Relaxed surfaces of Fe3AlB4 (Pmmm)

Miller indices refer to the conventional cell with roughly a = 2.9 Å, b = 3.0 Å, c = 8.0 Å. A slab's termination, or an adsorbate's site, needn't be the most stable one. Unless it was free, the lattice is the bulk crystal's, which may come from another functional.

A (111) slab (5 Al, 20 B and 15 Fe atoms, net moment 16.8 μB), relaxed in RPBE:
40
Lattice="4.1209 0 0 1.9738 8.4292 0 0 0 23.238" pbc="T T F"
B 3.153 5.555 7.125
B 4.291 2.631 7.414
B 4.28 4.306 7.467
Fe 5.329 6.042 7.454
Al 3.285 7.687 7.557
Fe 2.219 3.531 7.783
B 1.31 1.473 7.892
Fe 3.362 0.902 8.113
B 1.155 4.928 9.055
B 2.251 2.109 9.342
Fe 3.255 5.555 9.297
Al 5.326 7.177 9.607
Fe 4.3 2.969 9.698
B 2.246 3.799 9.839
Fe 1.278 0.386 10.028
B 3.338 0.961 10.138
B 3.307 4.451 11.086
Fe 1.248 5.062 11.237
B 4.384 1.612 11.388
Fe 2.32 2.455 11.619
Al 3.307 6.67 11.619
B 4.377 3.297 11.85
Fe 5.366 8.277 12.001
B 1.333 0.459 12.152
B 1.302 3.949 13.1
Fe 3.363 4.524 13.21
B 2.394 1.111 13.399
Fe 4.461 1.941 13.54
Al 5.41 6.162 13.631
B 2.39 2.801 13.896
Fe 3.359 7.784 13.941
B 5.46 8.412 14.183
Fe 1.279 4.008 15.125
B 3.331 3.437 15.346
Fe 2.421 1.379 15.455
Al 3.33 5.652 15.681
B 0.36 0.603 15.771
B 4.471 2.279 15.824
Fe 5.406 7.297 15.784
B 3.462 7.785 16.113

A (111) slab with H added as an adsorbate (10 Al, 40 B, 30 Fe and 1 H atoms, net moment 32.4 μB), relaxed in RPBE with the first 42 atoms held:
81
Lattice="8.2418 0 0 1.9738 8.4292 0 0 0 23.238" pbc="T T F"
B 3.153 5.555 5.875
B 7.273 5.555 5.875
B 4.291 2.631 6.164
B 8.412 2.631 6.164
B 4.28 4.306 6.217
B 8.401 4.306 6.217
Fe 5.329 6.042 6.204
Fe 9.45 6.042 6.204
Al 3.285 7.687 6.307
Al 7.406 7.687 6.307
Fe 2.219 3.531 6.533
Fe 6.34 3.531 6.533
B 1.31 1.473 6.642
B 5.431 1.473 6.642
Fe 3.362 0.902 6.863
Fe 7.483 0.902 6.863
B 1.155 4.928 7.805
B 5.276 4.928 7.805
Fe 3.255 5.555 8.047
Fe 7.376 5.555 8.047
B 2.251 2.109 8.092
B 6.372 2.109 8.092
Fe 4.3 2.969 8.448
Fe 8.421 2.969 8.448
Al 5.326 7.177 8.357
Al 9.446 7.177 8.357
B 2.246 3.799 8.589
B 6.367 3.799 8.589
Fe 1.278 0.386 8.778
Fe 5.399 0.386 8.778
B 3.338 0.961 8.888
B 7.459 0.961 8.888
B 3.307 4.451 9.836
B 7.428 4.451 9.836
Fe 1.248 5.062 9.987
Fe 5.369 5.062 9.987
B 4.384 1.612 10.138
B 8.505 1.612 10.138
Fe 2.32 2.455 10.369
Fe 6.441 2.455 10.369
Al 3.307 6.67 10.369
Al 7.428 6.67 10.369
B 4.381 3.297 10.594
B 8.495 3.298 10.599
Fe 5.36 8.285 10.755
Fe 9.486 8.274 10.759
B 1.323 0.453 10.916
B 5.458 0.458 10.904
B 5.424 3.948 11.844
B 1.302 3.958 11.84
Fe 3.362 4.531 11.952
Fe 7.478 4.527 11.96
B 2.389 1.113 12.149
B 6.523 1.107 12.153
Fe 4.475 1.94 12.285
Fe 8.586 1.954 12.285
Al 5.404 6.165 12.379
Al 9.525 6.171 12.374
B 2.384 2.811 12.633
B 6.514 2.797 12.647
Fe 3.366 7.778 12.714
Fe 7.466 7.788 12.711
B 5.455 8.424 12.935
B 9.6 8.42 12.948
Fe 5.403 4.021 13.849
Fe 1.275 4.021 13.867
B 3.343 3.443 14.08
B 7.453 3.437 14.101
Fe 2.481 1.447 14.163
Fe 6.548 1.371 14.221
Al 3.308 5.642 14.336
Al 7.458 5.655 14.426
B 0.397 0.608 14.521
B 4.502 0.622 14.513
Fe 5.439 7.314 14.55
B 4.48 2.292 14.571
B 8.606 2.282 14.566
Fe 9.545 7.291 14.557
B 3.458 7.776 14.949
B 7.589 7.794 14.876
H 4.337 7.648 15.894

A (111) slab with N added as an adsorbate (10 Al, 40 B, 30 Fe and 1 N atoms, net moment 32.5 μB), relaxed in RPBE with the first 42 atoms held:
81
Lattice="8.2418 0 0 1.9738 8.4292 0 0 0 23.238" pbc="T T F"
B 3.153 5.555 5.875
B 7.273 5.555 5.875
B 4.291 2.631 6.164
B 8.412 2.631 6.164
B 4.28 4.306 6.217
B 8.401 4.306 6.217
Fe 5.329 6.042 6.204
Fe 9.45 6.042 6.204
Al 3.285 7.687 6.307
Al 7.406 7.687 6.307
Fe 2.219 3.531 6.533
Fe 6.34 3.531 6.533
B 1.31 1.473 6.642
B 5.431 1.473 6.642
Fe 3.362 0.902 6.863
Fe 7.483 0.902 6.863
B 1.155 4.928 7.805
B 5.276 4.928 7.805
Fe 3.255 5.555 8.047
Fe 7.376 5.555 8.047
B 2.251 2.109 8.092
B 6.372 2.109 8.092
Fe 4.3 2.969 8.448
Fe 8.421 2.969 8.448
Al 5.326 7.177 8.357
Al 9.446 7.177 8.357
B 2.246 3.799 8.589
B 6.367 3.799 8.589
Fe 1.278 0.386 8.778
Fe 5.399 0.386 8.778
B 3.338 0.961 8.888
B 7.459 0.961 8.888
B 3.307 4.451 9.836
B 7.428 4.451 9.836
Fe 1.248 5.062 9.987
Fe 5.369 5.062 9.987
B 4.384 1.612 10.138
B 8.505 1.612 10.138
Fe 2.32 2.455 10.369
Fe 6.441 2.455 10.369
Al 3.307 6.67 10.369
Al 7.428 6.67 10.369
B 4.374 3.299 10.601
B 8.501 3.295 10.598
Fe 9.484 8.274 10.745
Fe 5.355 8.28 10.764
B 1.323 0.449 10.92
B 5.454 0.457 10.896
B 5.43 3.95 11.835
B 1.311 3.958 11.836
Fe 7.486 4.524 11.949
Fe 3.375 4.549 11.974
B 6.525 1.108 12.135
B 2.391 1.102 12.16
Fe 4.466 1.937 12.285
Fe 8.597 1.938 12.288
Al 5.414 6.163 12.39
Al 9.537 6.173 12.368
B 2.396 2.813 12.624
B 6.528 2.797 12.618
Fe 3.352 7.783 12.723
Fe 7.466 7.806 12.688
B 9.594 8.421 12.931
B 5.443 8.408 12.97
Fe 5.431 3.981 13.84
Fe 1.273 4.019 13.861
B 3.351 3.434 14.067
B 7.453 3.436 14.092
Fe 6.527 1.401 14.189
Fe 2.469 1.466 14.172
Al 7.497 5.644 14.402
B 0.367 0.618 14.469
B 4.479 0.62 14.464
Al 3.25 5.572 14.489
Fe 9.461 7.284 14.52
B 4.492 2.289 14.569
B 8.601 2.289 14.561
Fe 5.547 7.255 14.587
B 7.565 7.785 14.851
B 3.357 7.868 15.072
N 4.067 6.834 15.683

A (111) slab with N added as an adsorbate (10 Al, 40 B, 30 Fe and 1 N atoms, net moment 32.4 μB), relaxed in RPBE with the first 42 atoms held:
81
Lattice="8.2418 0 0 1.9738 8.4292 0 0 0 23.238" pbc="T T F"
B 3.153 5.555 5.875
B 7.273 5.555 5.875
B 4.291 2.631 6.164
B 8.412 2.631 6.164
B 4.28 4.306 6.217
B 8.401 4.306 6.217
Fe 5.329 6.042 6.204
Fe 9.45 6.042 6.204
Al 3.285 7.687 6.307
Al 7.406 7.687 6.307
Fe 2.219 3.531 6.533
Fe 6.34 3.531 6.533
B 1.31 1.473 6.642
B 5.431 1.473 6.642
Fe 3.362 0.902 6.863
Fe 7.483 0.902 6.863
B 1.155 4.928 7.805
B 5.276 4.928 7.805
Fe 3.255 5.555 8.047
Fe 7.376 5.555 8.047
B 2.251 2.109 8.092
B 6.372 2.109 8.092
Fe 4.3 2.969 8.448
Fe 8.421 2.969 8.448
Al 5.326 7.177 8.357
Al 9.446 7.177 8.357
B 2.246 3.799 8.589
B 6.367 3.799 8.589
Fe 1.278 0.386 8.778
Fe 5.399 0.386 8.778
B 3.338 0.961 8.888
B 7.459 0.961 8.888
B 3.307 4.451 9.836
B 7.428 4.451 9.836
Fe 1.248 5.062 9.987
Fe 5.369 5.062 9.987
B 4.384 1.612 10.138
B 8.505 1.612 10.138
Fe 2.32 2.455 10.369
Fe 6.441 2.455 10.369
Al 3.307 6.67 10.369
Al 7.428 6.67 10.369
B 4.379 3.295 10.593
B 8.495 3.296 10.605
Fe 5.358 8.291 10.753
Fe 9.484 8.278 10.758
B 1.322 0.45 10.914
B 5.458 0.459 10.91
B 1.299 3.959 11.844
B 5.426 3.951 11.831
Fe 3.36 4.528 11.938
Fe 7.479 4.531 11.962
B 2.367 1.107 12.172
B 6.534 1.101 12.165
Fe 4.484 1.941 12.271
Fe 8.585 1.942 12.298
Al 5.415 6.176 12.357
Al 9.53 6.176 12.408
B 2.396 2.812 12.622
B 6.515 2.797 12.619
Fe 3.342 7.769 12.669
Fe 7.484 7.801 12.707
B 5.427 8.417 12.954
B 9.615 8.417 12.973
Fe 5.417 4.023 13.833
Fe 1.308 4.014 13.855
B 7.481 3.436 14.019
B 3.352 3.464 14.088
Fe 6.492 1.426 14.215
Fe 2.552 1.504 14.168
Al 3.382 5.661 14.306
Al 7.466 5.648 14.41
B 4.444 0.628 14.544
Fe 5.43 7.277 14.533
B 4.505 2.309 14.558
B 8.573 2.295 14.619
Fe 9.45 7.331 14.622
B 7.503 7.783 14.86
B 8.364 0.809 15.272
B 3.731 7.707 15.33
N 2.513 8.068 15.935

A (111) slab (10 Al, 40 B and 30 Fe atoms, net moment 34 μB), relaxed in RPBE with the first 42 atoms held:
80
Lattice="8.2418 0 0 1.9738 8.4292 0 0 0 23.238" pbc="T T F"
B 3.153 5.555 5.875
B 7.273 5.555 5.875
B 4.291 2.631 6.164
B 8.412 2.631 6.164
B 4.28 4.306 6.217
B 8.401 4.306 6.217
Fe 5.329 6.042 6.204
Fe 9.45 6.042 6.204
Al 3.285 7.687 6.307
Al 7.406 7.687 6.307
Fe 2.219 3.531 6.533
Fe 6.34 3.531 6.533
B 1.31 1.473 6.642
B 5.431 1.473 6.642
Fe 3.362 0.902 6.863
Fe 7.483 0.902 6.863
B 1.155 4.928 7.805
B 5.276 4.928 7.805
Fe 3.255 5.555 8.047
Fe 7.376 5.555 8.047
B 2.251 2.109 8.092
B 6.372 2.109 8.092
Fe 4.3 2.969 8.448
Fe 8.421 2.969 8.448
Al 5.326 7.177 8.357
Al 9.446 7.177 8.357
B 2.246 3.799 8.589
B 6.367 3.799 8.589
Fe 1.278 0.386 8.778
Fe 5.399 0.386 8.778
B 3.338 0.961 8.888
B 7.459 0.961 8.888
B 3.307 4.451 9.836
B 7.428 4.451 9.836
Fe 1.248 5.062 9.987
Fe 5.369 5.062 9.987
B 4.384 1.612 10.138
B 8.505 1.612 10.138
Fe 2.32 2.455 10.369
Fe 6.441 2.455 10.369
Al 3.307 6.67 10.369
Al 7.428 6.67 10.369
B 4.377 3.297 10.601
B 8.498 3.297 10.601
Fe 5.367 8.278 10.752
Fe 9.488 8.278 10.752
B 1.334 0.459 10.901
B 5.456 0.459 10.9
B 1.302 3.95 11.849
B 5.423 3.95 11.849
Fe 3.362 4.523 11.96
Fe 7.483 4.523 11.96
B 2.394 1.111 12.15
B 6.516 1.112 12.149
Fe 4.462 1.94 12.291
Fe 8.583 1.94 12.291
Al 5.408 6.163 12.381
Al 9.53 6.163 12.381
B 2.389 2.802 12.645
B 6.511 2.802 12.644
Fe 3.357 7.786 12.692
Fe 7.48 7.787 12.693
B 5.457 8.411 12.936
B 9.579 8.412 12.936
Fe 1.278 4.008 13.875
Fe 5.398 4.008 13.874
B 3.329 3.437 14.095
B 7.45 3.438 14.096
Fe 2.416 1.381 14.203
Fe 6.534 1.382 14.204
Al 3.33 5.653 14.429
Al 7.45 5.654 14.428
B 0.357 0.605 14.525
B 4.477 0.604 14.525
Fe 5.402 7.295 14.535
Fe 9.524 7.295 14.536
B 4.467 2.279 14.575
B 8.588 2.279 14.575
B 3.46 7.787 14.862
B 7.579 7.787 14.861
